Relaxed point defects in Fe4Al3 (I4/mmm)

Each is one defect in a periodic cell, named by the atoms that it adds and removes. Nearby atoms may have rearranged, and its site needn't be the most stable one. Unless it was free, the lattice is the bulk crystal's, which may come from another functional.

One Fe vacancy (Al48Fe63, net moment 2 μB), relaxed in r2SCAN:
111
Lattice="-6.0993 -6.0993 0 -12.1985 0 0 -24.397 0 -19.1514" pbc="T T T"
Al -30.496 -3.053 -19.146
Al -36.596 -3.046 -19.146
Al -33.549 0 -19.146
Al -30.496 0 -19.146
Al -27.443 0 -19.146
Fe -38.123 -4.572 -17.754
Fe -35.068 -4.572 -17.754
Fe -32.024 -1.528 -17.754
Fe -28.969 -1.528 -17.754
Fe -32.009 -4.587 -17.738
Fe -28.984 -4.587 -17.738
Fe -35.083 -1.513 -17.738
Fe -25.91 -1.513 -17.738
Fe -24.397 -3.054 -16.496
Fe -33.546 -3.05 -16.513
Fe -30.496 -3.045 -16.496
Fe -27.447 -3.05 -16.513
Fe -30.496 0 -16.501
Fe -27.451 0 -16.496
Fe -21.343 0 -16.496
Al -31.939 -4.657 -15.231
Al -29.054 -4.657 -15.231
Al -35.076 -4.58 -15.188
Al -25.917 -4.58 -15.188
Al -32.016 -1.52 -15.188
Al -28.977 -1.52 -15.188
Al -25.84 -1.443 -15.231
Al -22.954 -1.443 -15.231
Al -27.447 -3.05 -13.576
Al -21.347 -3.05 -13.576
Al -30.496 -3.071 -13.549
Al -24.397 -3.028 -13.549
Al -27.425 0 -13.549
Al -21.369 0 -13.549
Al -18.298 0 -13.535
Al -24.397 0 -13.439
Fe -32.031 -4.565 -12.203
Fe -28.962 -4.565 -12.203
Fe -25.927 -4.569 -12.242
Fe -22.867 -4.569 -12.242
Fe -28.966 -1.53 -12.242
Fe -25.932 -1.535 -12.203
Fe -22.862 -1.535 -12.203
Fe -19.828 -1.53 -12.242
Fe -24.397 -3.053 -10.977
Fe -27.447 -3.05 -10.984
Fe -21.347 -3.05 -10.984
Fe -18.298 -3.046 -10.977
Fe -21.344 0 -10.977
Fe -18.298 0 -10.987
Fe -15.252 0 -10.977
Fe -24.397 0 -10.934
Al -25.922 -4.574 -9.577
Al -22.872 -4.574 -9.577
Al -19.828 -4.569 -9.565
Al -16.768 -4.569 -9.565
Al -22.867 -1.53 -9.565
Al -19.823 -1.525 -9.577
Al -16.773 -1.525 -9.577
Al -13.728 -1.53 -9.565
Fe -24.397 -3.053 -8.171
Fe -21.347 -3.05 -8.166
Fe -18.298 -3.047 -8.171
Fe -15.248 -3.05 -8.166
Fe -21.344 0 -8.171
Fe -18.298 0 -8.175
Fe -15.251 0 -8.171
Fe -12.199 0 -8.177
Fe -22.873 -4.575 -6.921
Fe -19.823 -4.574 -6.918
Fe -16.772 -4.574 -6.918
Fe -13.723 -4.575 -6.921
Fe -19.822 -1.525 -6.921
Fe -16.773 -1.525 -6.921
Fe -13.724 -1.526 -6.918
Fe -10.673 -1.526 -6.918
Al -12.199 -3.051 -5.611
Al -21.347 -3.05 -5.608
Al -18.298 -3.049 -5.611
Al -15.248 -3.05 -5.608
Al -18.298 0 -5.613
Al -15.249 0 -5.611
Al -12.199 0 -5.613
Al -9.148 0 -5.611
Al -19.821 -4.576 -3.964
Al -16.774 -4.576 -3.964
Al -13.723 -4.575 -3.959
Al -10.674 -4.575 -3.959
Al -16.773 -1.524 -3.959
Al -13.722 -1.524 -3.964
Al -10.675 -1.524 -3.964
Al -7.624 -1.524 -3.959
Fe -15.248 -3.05 -2.651
Fe -9.149 -3.05 -2.651
Fe -18.298 -3.052 -2.649
Fe -12.199 -3.047 -2.649
Fe -15.246 0 -2.649
Fe -12.199 0 -2.65
Fe -9.151 0 -2.649
Fe -6.099 0 -2.647
Fe -16.772 -4.574 -1.403
Fe -13.722 -4.576 -1.395
Fe -10.675 -4.576 -1.395
Fe -7.625 -4.574 -1.403
Fe -13.724 -1.525 -1.403
Fe -10.673 -1.525 -1.403
Fe -7.623 -1.523 -1.395
Fe -4.576 -1.523 -1.395
Al -15.248 -3.05 -0.008
Al -9.149 -3.05 -0.008
Al -12.199 0 -0.008
